Relaxed structures: P63/mmc Ti3Al(20-21) on I4/m Hf5Te4(100)

2 cells of Ti3Al(20-21) on 3 of Hf5Te4(100), with [11-2-6] along [01-1]; the film is strained by +4.9% and −4.5% in the plane and +0.2% along its normal. The learned potential PET-MAD placed the film on the substrate, for up to three pairs of terminations. DFT then relaxed up to 6 Å on each side of the interface, with the rest of the substrate held and the rest of the film rigid, and the same atoms of each slab alone.

The interface (24 Al, 45 Hf, 36 Te and 72 Ti atoms), relaxed in r2SCAN+rVV10:
177
Lattice="3.7734 10.664 0 -11.3203 0 0 0 0 43.2" pbc="T T F"
Te -7.546 0.591 6.961
Te -3.773 0.591 6.961
Te 0.001 0.591 6.961
Hf -5.661 9.455 8.207
Hf -1.888 9.455 8.207
Hf 1.885 9.455 8.207
Hf -9.434 1.829 8.79
Hf -5.661 1.829 8.79
Hf -1.887 1.829 8.79
Te -7.546 7.634 9.422
Te -3.773 7.634 9.422
Te 0.001 7.634 9.422
Hf -7.549 0.004 10.102
Hf -3.776 0.004 10.102
Hf -0.002 0.004 10.102
Te -7.547 3.125 10.548
Te -3.773 3.125 10.548
Te 0 3.125 10.548
Hf -5.659 8.607 11.45
Hf -1.886 8.607 11.45
Hf 1.888 8.607 11.45
Hf -9.432 1.445 12.056
Hf -5.659 1.445 12.056
Hf -1.885 1.445 12.056
Te -5.66 5.873 12.357
Te -1.887 5.873 12.357
Te 1.887 5.873 12.357
Te -7.547 10.116 13.084
Te -3.773 10.116 13.084
Te 0 10.116 13.084
Hf -7.547 3.924 13.352
Hf -3.773 3.924 13.352
Hf 0 3.924 13.352
Hf -7.547 7.357 13.969
Hf -3.773 7.357 13.969
Hf 0 7.357 13.969
Te -9.434 2.293 14.829
Te -5.66 2.293 14.829
Te -1.887 2.293 14.829
Hf -5.66 5.332 15.377
Hf -1.887 5.332 15.377
Hf 1.887 5.332 15.377
Te -5.66 8.371 15.925
Te -1.887 8.371 15.925
Te 1.887 8.371 15.925
Hf -7.547 3.307 16.785
Hf -3.773 3.307 16.785
Hf 0 3.307 16.785
Hf -7.547 6.74 17.402
Hf -3.773 6.74 17.402
Hf 0 6.74 17.402
Te -7.547 0.548 17.67
Te -3.773 0.548 17.67
Te 0 0.548 17.67
Te -9.436 4.787 18.39
Te -5.665 4.795 18.369
Te -1.878 4.794 18.393
Hf -5.655 9.216 18.71
Hf -1.887 9.204 18.727
Hf 1.884 9.231 18.7
Hf -5.678 2.062 19.227
Hf -9.454 2.066 19.299
Hf -1.855 2.067 19.294
Te -7.568 7.544 20.166
Te -3.804 7.528 20.214
Te 0.053 7.552 20.206
Hf -3.777 10.662 20.636
Hf -3.803 0.003 20.683
Hf 0.013 0.035 20.652
Te -3.831 3.165 21.136
Te -7.496 3.153 21.22
Te 0.001 3.112 21.399
Hf -5.767 8.541 22.124
Hf -1.86 8.469 22.079
Hf 1.97 8.62 22.155
Hf -5.629 1.516 22.73
Hf -2.09 1.61 22.701
Hf -9.248 1.647 22.832
Te -3.757 10.074 23.403
Te -0.035 10.119 23.535
Te -7.541 10.4 23.451
Al -3.389 3.086 24.983
Ti -0.57 3.236 24.992
Ti -6.303 3.273 25.062
Ti -8.942 5.893 25.058
Ti -3.26 5.948 25.095
Ti -4.751 8.351 25.131
Al -9.083 3.169 25.174
Ti 1.058 8.303 25.17
Ti -7.585 8.413 25.211
Ti -1.955 8.607 25.151
Al -0.442 6.076 25.34
Al -6.067 6.053 25.358
Ti -1.969 0.66 25.462
Ti -10.502 0.9 25.645
Ti -7.663 0.884 25.588
Ti -4.917 0.895 25.593
Ti -4.775 4.353 27.117
Ti -1.98 4.528 27.125
Ti 0.833 4.39 27.166
Ti -7.63 4.522 27.156
Al -5.575 9.738 27.3
Al 0.086 9.725 27.299
Ti -2.765 9.836 27.395
Ti 2.914 9.816 27.381
Ti -4.287 7.197 27.501
Ti 1.396 7.205 27.547
Ti -3.433 1.926 27.591
Al -0.649 2.029 27.61
Ti -1.478 7.36 27.597
Ti -9.11 1.969 27.697
Al -6.287 2.043 27.661
Ti -7.131 7.347 27.655
Al -5.915 5.644 29.406
Al -0.272 5.665 29.408
Ti -10.726 0.254 29.46
Ti -5.056 0.258 29.451
Ti -7.844 0.391 29.496
Ti -2.195 0.394 29.488
Ti -8.765 5.704 29.5
Ti -3.099 5.712 29.49
Ti -4.679 3.161 29.789
Ti 0.958 3.169 29.814
Ti -7.474 3.272 29.828
Ti -1.821 3.266 29.795
Ti -5.645 8.446 29.756
Ti 0.001 8.449 29.754
Al -2.848 8.504 29.811
Al 2.811 8.511 29.821
Al -6.277 1.54 31.64
Al -0.617 1.54 31.64
Ti -7.28 6.835 31.642
Ti -1.62 6.835 31.642
Ti -4.418 6.9 31.637
Ti 1.242 6.9 31.637
Ti -9.117 1.576 31.686
Ti -3.456 1.576 31.686
Ti -5.992 4.364 31.946
Ti -0.331 4.364 31.946
Al -8.835 4.403 31.99
Al -3.175 4.403 31.99
Ti -6.9 9.702 31.995
Ti -1.24 9.702 31.995
Ti -4.044 9.775 32.007
Ti 1.616 9.775 32.007
Ti -7.628 2.721 33.839
Ti -1.967 2.721 33.839
Ti -4.794 2.796 33.845
Ti 0.866 2.796 33.845
Al -2.8 8.085 33.82
Al 2.86 8.085 33.82
Ti -5.643 8.149 33.86
Ti 0.018 8.149 33.86
Ti -6.338 0.259 34.147
Ti -0.678 0.259 34.147
Al -9.181 0.297 34.194
Al -3.521 0.297 34.194
Ti -7.19 5.581 34.221
Ti -1.529 5.581 34.221
Ti -4.317 5.675 34.184
Ti 1.343 5.675 34.184
Al -8.903 3.96 36.004
Ti -6.089 4.022 36.037
Al -3.243 3.96 36.004
Ti -0.429 4.022 36.037
Ti -7.032 9.318 35.962
Ti -4.127 9.252 35.962
Ti -1.371 9.318 35.962
Ti 1.533 9.252 35.962
Ti -7.594 1.49 36.279
Ti -1.934 1.49 36.279
Ti -10.447 1.575 36.274
Ti -4.787 1.575 36.274
Ti -8.446 6.821 36.268
Ti -2.786 6.821 36.268
Al -5.65 6.88 36.311
Al 0.01 6.88 36.311

The strained slab of P63/mmc Ti3Al(20-21) alone (24 Al and 72 Ti atoms), relaxed in r2SCAN+rVV10:
96
Lattice="3.7734 10.664 0 -11.3203 0 0 0 0 25.6" pbc="T T F"
Al -9.052 3.148 7.163
Al -3.391 3.148 7.163
Ti -6.251 3.278 7.222
Ti -0.591 3.278 7.222
Ti -4.404 8.454 7.206
Ti 1.257 8.454 7.207
Ti -7.295 8.624 7.3
Ti -1.636 8.624 7.301
Ti -10.617 0.843 7.549
Ti -7.672 0.753 7.534
Ti -4.957 0.843 7.548
Ti -2.013 0.753 7.535
Ti -8.775 6.021 7.475
Ti -3.116 6.021 7.474
Al -5.925 6.125 7.526
Al -0.265 6.126 7.526
Ti -4.771 4.363 9.297
Ti 0.89 4.363 9.297
Ti -7.569 4.46 9.283
Ti -1.909 4.46 9.283
Al -5.589 9.752 9.314
Al 0.071 9.752 9.314
Ti -2.757 9.83 9.413
Ti 2.903 9.83 9.412
Ti -9.118 1.882 9.634
Ti -3.458 1.882 9.635
Al -6.294 1.977 9.684
Al -0.633 1.977 9.684
Ti -4.318 7.269 9.674
Ti 1.341 7.269 9.675
Ti -7.154 7.382 9.699
Ti -1.494 7.382 9.7
Ti -10.721 0.266 11.522
Ti -5.061 0.266 11.522
Ti -7.856 0.381 11.532
Ti -2.196 0.381 11.532
Al -5.926 5.661 11.51
Al -0.265 5.661 11.51
Ti -8.772 5.716 11.568
Ti -3.112 5.716 11.568
Ti -5.67 8.466 11.843
Ti -0.01 8.466 11.843
Ti -4.694 3.153 11.877
Ti 0.966 3.153 11.877
Ti -7.491 3.262 11.873
Ti -1.831 3.262 11.873
Al -2.853 8.522 11.892
Al 2.807 8.522 11.892
Al -6.286 1.539 13.711
Al -0.626 1.539 13.711
Ti -7.289 6.835 13.713
Ti -1.629 6.835 13.713
Ti -4.427 6.899 13.708
Ti 1.233 6.899 13.708
Ti -9.126 1.576 13.757
Ti -3.466 1.576 13.757
Ti -6.001 4.364 14.017
Ti -0.341 4.364 14.017
Al -8.844 4.403 14.061
Al -3.184 4.403 14.061
Ti -6.909 9.701 14.066
Ti -1.249 9.701 14.066
Ti -4.053 9.775 14.078
Ti 1.607 9.775 14.078
Ti -7.637 2.72 15.91
Ti -1.976 2.72 15.91
Ti -4.803 2.796 15.916
Ti 0.857 2.796 15.916
Ti -5.652 8.148 15.931
Al -2.809 8.085 15.891
Ti 0.009 8.148 15.931
Al 2.851 8.085 15.891
Ti -6.347 0.259 16.218
Ti -0.687 0.259 16.218
Al -9.191 0.297 16.265
Al -3.531 0.297 16.265
Ti -7.199 5.581 16.292
Ti -1.539 5.581 16.292
Ti -4.326 5.675 16.255
Ti 1.334 5.675 16.255
Ti -7.041 9.317 18.033
Ti -4.136 9.252 18.033
Ti -1.381 9.317 18.033
Ti 1.524 9.252 18.033
Al -8.912 3.96 18.075
Ti -6.098 4.022 18.108
Al -3.252 3.96 18.075
Ti -0.438 4.022 18.108
Ti -7.603 1.49 18.349
Ti -1.943 1.49 18.349
Ti -10.456 1.575 18.345
Ti -4.796 1.575 18.345
Ti -8.455 6.821 18.339
Ti -2.795 6.821 18.339
Al -5.659 6.88 18.382
Al 0.001 6.88 18.382
